Relaxed crystal structures

ZrTiF6 (Fm-3m), relaxed in HSE06:
{"group": "Fm-3m", "cell": {"a": 8.261}, "sites": [["Zr", "4a", 0, 0, 0], ["Ti", "4b", 0.5, 0.5, 0.5], ["F", "24e", 0.2434, 0, 0]]}

Na3ZrF6 (C2/m), relaxed in r2SCAN:
{"group": "I2/m", "cell": {"a": 5.881, "b": 5.733, "c": 8.385, "beta": 93.67}, "sites": [["Zr", "2a", 0, 0, 0], ["Na", "2c", 0, 0, 0.5], ["Na", "4i", 0.549, 0, 0.2517], ["F", "4i", 0.1544, 0, 0.2271], ["F", "8j", 0.2539, 0.2296, -0.0841]]}

TlZrF6 (R-3), relaxed in r2SCAN:
{"group": "R-3", "cell": {"a": 5.56, "c": 15.825}, "sites": [["Tl", "3a", 0, 0, 0], ["Zr", "3b", 0, 0, 0.5], ["F", "18f", 0.3136, -0.0493, 0.0921]]}

ScZrF6 (R-3m), relaxed in r2SCAN:
{"group": "R-3m", "cell": {"a": 6.059, "c": 13.115}, "sites": [["Sc", "3a", 0, 0, 0], ["Zr", "3b", 0, 0, 0.5], ["F", "18h", 0.1588, 0.8412, 0.0874]]}
